Relaxed surfaces of Y2AuGe (Amm2)

Miller indices refer to the conventional cell with roughly a = 4.3 Å, b = 4.1 Å, c = 11.0 Å. A slab's termination, or an adsorbate's site, needn't be the most stable one. Unless it was free, the lattice is the bulk crystal's, which may come from another functional.

A (010) slab (4 Au, 4 Ge and 8 Y atoms), relaxed in r2SCAN:
16
Lattice="4.2722 0 0 0 10.872 0 0 0 21.4348" pbc="T T F"
Y 0 0.152 7.678
Y 2.136 7.669 7.711
Au 0 3.071 7.876
Ge 2.136 4.773 7.915
Ge 2.136 10.289 9.449
Au 0 8.441 9.462
Y 2.136 2.443 9.773
Y 0 5.432 9.844
Y 0 10.868 11.591
Y 2.136 7.879 11.662
Au 0 3.005 11.973
Ge 2.136 4.853 11.986
Ge 2.136 10.209 13.52
Au 0 8.507 13.559
Y 2.136 2.233 13.724
Y 0 5.588 13.757

A (010) slab with O added as an adsorbate (8 Au, 8 Ge, 1 O and 16 Y atoms), relaxed in r2SCAN with the first 16 atoms held:
33
Lattice="8.5445 0 0 0 10.872 0 0 0 21.4348" pbc="T T F"
Y 0 0.152 6.428
Y 4.272 0.152 6.428
Y 2.136 7.669 6.461
Y 6.408 7.669 6.461
Au 0 3.071 6.626
Au 4.272 3.071 6.626
Ge 2.136 4.773 6.665
Ge 6.408 4.773 6.665
Au 0 8.441 8.212
Au 4.272 8.441 8.212
Ge 2.136 10.289 8.199
Ge 6.408 10.289 8.199
Y 2.136 2.443 8.523
Y 6.408 2.443 8.523
Y 0 5.432 8.594
Y 4.272 5.432 8.594
Y 0 10.814 10.299
Y 4.272 0.038 10.381
Au 0 2.977 10.36
Y 2.133 7.907 10.458
Y 6.411 7.907 10.458
Ge 2.141 4.871 10.722
Ge 6.403 4.871 10.722
Au 4.272 2.986 10.811
Au 4.272 8.562 12.348
Ge 2.076 10.271 12.306
Ge 6.468 10.271 12.306
Au 0 8.459 12.371
Y 4.272 5.598 12.469
Y 1.876 2.365 12.559
Y 6.669 2.365 12.559
Y 0 5.422 12.553
O 0 3.339 13.269

A (010) slab with O added as an adsorbate (8 Au, 8 Ge, 1 O and 16 Y atoms), relaxed in r2SCAN with the first 16 atoms held:
33
Lattice="8.5445 0 0 0 10.872 0 0 0 21.4348" pbc="T T F"
Y 0 0.152 6.428
Y 4.272 0.152 6.428
Y 2.136 7.669 6.461
Y 6.408 7.669 6.461
Au 0 3.071 6.626
Au 4.272 3.071 6.626
Ge 2.136 4.773 6.665
Ge 6.408 4.773 6.665
Au 0 8.441 8.212
Au 4.272 8.441 8.212
Ge 2.136 10.289 8.199
Ge 6.408 10.289 8.199
Y 2.136 2.443 8.523
Y 6.408 2.443 8.523
Y 0 5.432 8.594
Y 4.272 5.432 8.594
Ge 2.136 4.878 10.43
Y 2.136 7.901 10.418
Y 4.275 10.869 10.355
Y 8.542 10.869 10.355
Y 6.408 7.819 10.514
Au 0.012 3.017 10.715
Au 4.26 3.017 10.715
Ge 6.408 4.875 10.892
Au 0.062 8.456 12.334
Au 4.21 8.456 12.334
Ge 6.408 10.165 12.326
Ge 2.136 10.274 12.293
Y 6.408 2.223 12.404
Y 2.136 2.449 12.607
Y 0.339 5.439 12.656
Y 3.933 5.439 12.656
O 2.136 4.474 13.508

A (010) slab (8 Au, 8 Ge and 16 Y atoms), relaxed in r2SCAN with the first 16 atoms held:
32
Lattice="8.5445 0 0 0 10.872 0 0 0 21.4348" pbc="T T F"
Y 0 0.152 6.428
Y 4.272 0.152 6.428
Y 2.136 7.669 6.461
Y 6.408 7.669 6.461
Au 0 3.071 6.626
Au 4.272 3.071 6.626
Ge 2.136 4.773 6.665
Ge 6.408 4.773 6.665
Au 0 8.441 8.212
Au 4.272 8.441 8.212
Ge 2.136 10.289 8.199
Ge 6.408 10.289 8.199
Y 2.136 2.443 8.523
Y 6.408 2.443 8.523
Y 0 5.432 8.594
Y 4.272 5.432 8.594
Y 0 10.868 10.338
Y 4.272 10.866 10.337
Y 2.137 7.881 10.415
Y 6.408 7.881 10.415
Au 0 3.004 10.721
Au 4.272 3.005 10.718
Ge 2.137 4.853 10.73
Ge 6.408 4.853 10.73
Au 0 8.504 12.314
Au 4.272 8.505 12.315
Ge 2.135 10.21 12.283
Ge 6.409 10.21 12.283
Y 2.138 2.239 12.474
Y 6.407 2.239 12.474
Y 0 5.58 12.503
Y 4.272 5.578 12.505
